Relaxed structures: Cmcm BaPd(010) on Fm-3m Al(111)

5 cells of BaPd(010) on 15 of Al(111), with [10-2] along [3-41]; the film is strained by +2.2% and −0.7% in the plane and −0.8% along its normal. The learned potential PET-MAD placed the film on the substrate, for up to three pairs of terminations. DFT then relaxed up to 6 Å on each side of the interface, with the rest of the substrate held and the rest of the film rigid, and the same atoms of each slab alone.

The interface (90 Al, 20 Ba and 20 Pd atoms), relaxed in r2SCAN+rVV10:
130
Lattice="-2.8127 9.7434 0 -9.8444 -2.4359 0 0 0 38.4" pbc="T T F"
Al -8.44 -1.633 7.423
Al -9.846 0.803 7.423
Al -7.034 0.803 7.423
Al -4.221 0.803 7.423
Al -1.408 0.803 7.423
Al -11.252 3.239 7.423
Al -8.44 3.239 7.423
Al -5.627 3.239 7.423
Al -2.814 3.239 7.423
Al -9.846 5.675 7.423
Al -7.034 5.675 7.423
Al -4.221 5.675 7.423
Al -8.44 8.111 7.423
Al -5.627 8.11 7.423
Al -2.814 8.11 7.423
Al -9.843 -0.816 9.742
Al -7.03 -0.816 9.742
Al -4.217 -0.816 9.742
Al -8.437 1.62 9.742
Al -5.624 1.62 9.742
Al -2.811 1.62 9.742
Al -9.843 4.056 9.742
Al -7.03 4.056 9.742
Al -4.217 4.056 9.742
Al -1.405 4.056 9.742
Al -11.249 6.492 9.742
Al -8.437 6.492 9.742
Al -5.624 6.492 9.742
Al -2.811 6.492 9.742
Al -4.217 8.927 9.742
Al -8.438 0 12.038
Al -5.625 0 12.038
Al -2.813 0 12.038
Al 0 0 12.038
Al -9.844 2.436 12.038
Al -7.032 2.436 12.038
Al -4.219 2.436 12.038
Al -1.406 2.436 12.038
Al -11.251 4.872 12.038
Al -8.438 4.872 12.038
Al -5.625 4.872 12.038
Al -2.813 4.872 12.038
Al -9.844 7.308 12.038
Al -7.032 7.308 12.038
Al -4.219 7.308 12.038
Al -8.438 -1.624 14.335
Al -9.844 0.812 14.335
Al -7.032 0.812 14.335
Al -4.219 0.812 14.335
Al -1.406 0.812 14.335
Al -11.251 3.248 14.335
Al -8.438 3.248 14.335
Al -5.625 3.248 14.335
Al -2.813 3.248 14.335
Al -9.844 5.684 14.335
Al -7.032 5.684 14.335
Al -4.219 5.684 14.335
Al -8.438 8.119 14.335
Al -5.625 8.12 14.335
Al -2.813 8.12 14.335
Al -9.826 -0.799 16.635
Al -4.212 -0.76 16.613
Al -8.538 1.591 16.648
Al -2.777 1.642 16.627
Al -9.826 4.044 16.648
Al -4.269 4.039 16.592
Al -1.49 4.073 16.578
Al -4.216 8.951 16.636
Al -7.026 -0.753 16.678
Al -5.606 1.63 16.721
Al -7.038 4.007 16.662
Al -11.235 6.494 16.719
Al -8.423 6.515 16.732
Al -2.801 6.51 16.676
Al -5.62 6.466 16.969
Al -1.038 0.843 18.919
Al -3.97 1.084 18.918
Al -7.268 1.859 18.936
Al -3.39 4.903 18.902
Al -10.315 1.894 18.959
Al -10.697 4.806 19.037
Al -7.578 5.096 18.998
Al -9.905 7.588 18.954
Al -3.77 7.692 18.982
Al -7.048 7.868 19.017
Al -2.326 2.813 20.33
Al -5.869 -0.128 20.351
Al -5.467 6.183 20.37
Al -11.926 6.701 20.493
Al -8.859 3.39 20.569
Ba -8.991 0.124 21.808
Ba -5.559 3.047 21.787
Ba -2.547 -0.363 21.889
Ba -2.259 5.959 21.982
Ba -8.695 6.491 22.006
Pd -5.776 -0.1 22.824
Pd -2.369 2.797 22.812
Pd -5.47 6.207 22.857
Pd -11.953 6.721 22.942
Pd -8.819 3.282 22.994
Pd -3.926 4.487 24.441
Pd -7.014 7.946 24.447
Pd -0.854 1.124 24.453
Pd -7.266 1.567 24.457
Pd -10.404 5.004 24.506
Ba -4.067 1.353 25.238
Ba -7.448 -1.55 25.263
Ba -10.54 1.808 25.259
Ba -7.125 4.751 25.258
Ba -3.8 7.684 25.266
Ba -0.831 1.104 27.812
Ba -7.3 1.591 27.812
Ba -3.925 4.514 27.812
Ba -10.394 5.001 27.812
Ba -7.019 7.924 27.812
Pd -7.438 -1.571 28.643
Pd -4.063 1.353 28.643
Pd -10.532 1.84 28.643
Pd -7.157 4.763 28.643
Pd -3.782 7.686 28.643
Pd -2.517 -0.355 30.108
Pd -8.987 0.133 30.108
Pd -5.611 3.056 30.108
Pd -2.236 5.979 30.108
Pd -8.705 6.466 30.108
Ba -5.752 -0.11 31.105
Ba -2.377 2.813 31.105
Ba -8.846 3.3 31.105
Ba -5.471 6.223 31.105
Ba -11.94 6.71 31.105

The strained slab of Cmcm BaPd(010) alone (20 Ba and 20 Pd atoms), relaxed in r2SCAN+rVV10:
40
Lattice="-2.8127 9.7434 0 -9.8444 -2.4359 0 0 0 22.4" pbc="T T F"
Ba -2.522 -0.347 6.601
Ba -8.993 0.139 6.602
Ba -5.62 3.062 6.604
Ba -2.243 5.985 6.6
Ba -8.714 6.475 6.6
Pd -5.76 -0.104 7.583
Pd -2.383 2.818 7.583
Pd -8.859 3.311 7.585
Pd -5.478 6.232 7.582
Pd -11.947 6.721 7.57
Pd -0.835 1.111 9.078
Pd -7.309 1.603 9.076
Pd -3.932 4.524 9.075
Pd -10.408 5.017 9.077
Pd -7.025 7.936 9.078
Ba -7.448 -1.566 9.915
Ba -4.072 1.356 9.916
Ba -10.542 1.844 9.916
Ba -7.168 4.769 9.915
Ba -3.788 7.689 9.914
Ba -0.839 1.113 12.46
Ba -7.308 1.6 12.46
Ba -3.933 4.523 12.46
Ba -10.402 5.01 12.46
Ba -7.027 7.933 12.46
Pd -7.447 -1.561 13.291
Pd -4.071 1.362 13.291
Pd -10.541 1.849 13.291
Pd -7.165 4.772 13.291
Pd -3.79 7.695 13.291
Pd -2.526 -0.345 14.756
Pd -8.995 0.142 14.756
Pd -5.62 3.065 14.756
Pd -2.245 5.988 14.756
Pd -8.714 6.475 14.756
Ba -5.761 -0.101 15.753
Ba -2.386 2.822 15.753
Ba -8.855 3.309 15.753
Ba -5.48 6.232 15.753
Ba -11.949 6.719 15.753
